Relaxed structures from a DFT study of AlMe2Cl adsorbed on hydroxylated bixbyite In2O3(111), with 3.4 bridging OH per nm²

They can include metastable forms and reference structures, such as a clean host or a free molecule. Learned potentials proposed many of the starting structures, and made any amorphous part.

A slab (H12In48O78), relaxed in r2SCAN+rVV10 with the first 49 atoms held:
138
Lattice="14.3236 0 0 -7.1618 12.4046 0 0 0 28" pbc="T T F"
H 4.276 0.312 5.001
H 11.913 3.546 5
H 5.291 8.563 5
H 0.086 6.326 5.257
H -1.729 9.163 5.256
H 1.632 9.319 5.257
O 4.125 0.157 5.938
O 12.12 3.493 5.937
O 5.232 8.755 5.94
O -0.043 6.332 6.211
O 1.694 9.202 6.211
O -1.659 9.272 6.21
O 3.449 5.996 6.622
O -3.696 6.417 6.621
O 0.241 12.394 6.621
O 8.838 3.029 6.812
O 5.363 3.233 6.812
O 7.277 6.14 6.812
O 10.528 0.131 6.859
O 2.008 3.218 6.858
O 8.942 9.053 6.859
In -1.904 5.331 7.169
In 3.492 8.091 7.17
In -1.595 11.385 7.169
In 3.666 1.933 7.328
In 7.031 1.986 7.265
In 10.812 2.209 7.328
In 9.084 5.096 7.264
In 5.364 5.319 7.264
In 7 8.26 7.328
In -0.003 8.269 7.389
In 1.7 5.216 7.525
In -3.497 8.32 7.525
In 1.79 11.269 7.525
In 0.347 2.245 7.673
In -5.394 10.978 7.673
In 5.04 11.583 7.672
O 1.87 0.644 7.817
O 12.826 1.298 7.816
O 6.782 10.46 7.818
O -0.257 4.351 8.133
O 3.517 10.007 8.134
O -3.268 10.448 8.133
O 5.279 0.783 8.196
O 11.002 4.181 8.196
O 5.197 7.437 8.195
O -1.653 7.294 8.305
O 1.667 7.327 8.305
O -0.021 10.185 8.306
O 7.316 2.239 9.344
O 5.448 4.928 9.337
O 8.724 5.159 9.341
O 10.54 1.828 9.55
O 3.481 2.359 9.522
O 7.453 8.223 9.515
O 1.95 4.883 9.684
O -3.9 8.272 9.688
O 1.957 11.65 9.712
O 0.3 2.043 9.824
O -5.564 11.132 9.839
O 5.25 11.652 9.845
In 2.054 0.874 10.149
In 12.562 1.371 10.105
In 5.381 1.343 10.203
In 10.489 4.035 10.21
In 5.56 7.056 10.207
In 6.883 10.184 10.167
In 0.018 4.152 10.311
In -3.581 10.329 10.301
In 3.572 10.321 10.303
In 7.145 4.109 10.419
In 8.901 6.975 10.447
In 0.258 10.485 10.439
In 8.754 1.185 10.522
In 3.829 4.223 10.503
In 1.788 6.923 10.451
In -2.062 7.383 10.453
O -0.29 6.263 10.771
O 1.861 9.04 10.784
O -1.594 9.532 10.794
O -1.925 3.403 10.924
O 5.183 9.034 10.941
O -3.261 12.374 10.912
O 6.851 0.056 11.077
O 10.833 5.92 11.131
O 3.747 6.454 11.124
O 7.051 6.051 11.323
O 8.9 3.23 11.412
O 5.609 3.029 11.48
O 1.598 0.972 12.245
O 12.72 0.978 12.223
O 7.153 10.488 12.306
O 0.273 3.976 12.492
O 3.307 4.086 12.464
O 9.027 7.492 12.459
O -3.904 10.184 12.463
O 3.608 10.681 12.491
O 9.058 0.685 12.641
O 1.47 6.994 12.816
O -1.872 7.618 12.792
In 2.076 9.081 12.944
O 0.368 10.269 12.913
In -0.355 6.045 12.956
In -1.793 9.668 12.971
In -1.657 3.094 13.084
In 5.358 9.39 13.107
In -3.754 12.32 13.054
In 0.021 0.003 13.199
In 7.075 0.098 13.195
In 11 0.244 13.217
In 10.646 6.346 13.325
In 3.473 6.06 13.361
In 7.297 6.328 13.417
In 1.904 2.969 13.504
In 8.935 2.955 13.502
In 8.746 9.3 13.468
In 5.18 3.247 13.674
O 5.482 5.397 13.666
O -2.011 5.066 13.779
O 3.752 8.186 13.776
O -1.871 11.586 13.775
O 7.05 2.1 13.914
O 10.906 2.25 13.944
O 8.962 5.047 13.868
O 3.586 1.741 13.968
O 6.924 8.336 14.05
O -0.004 1.951 14.373
O -5.53 11.388 14.396
O 5.434 11.549 14.371
O -4.082 8.141 14.68
O 2.281 4.762 14.777
H -0.128 1.982 15.328
H 3.022 4.433 15.348
H -5.413 11.533 15.341
H 5.468 11.517 15.333
H -4.172 8.017 15.629
O 4.647 3.645 15.665
H 4.402 2.785 16.024
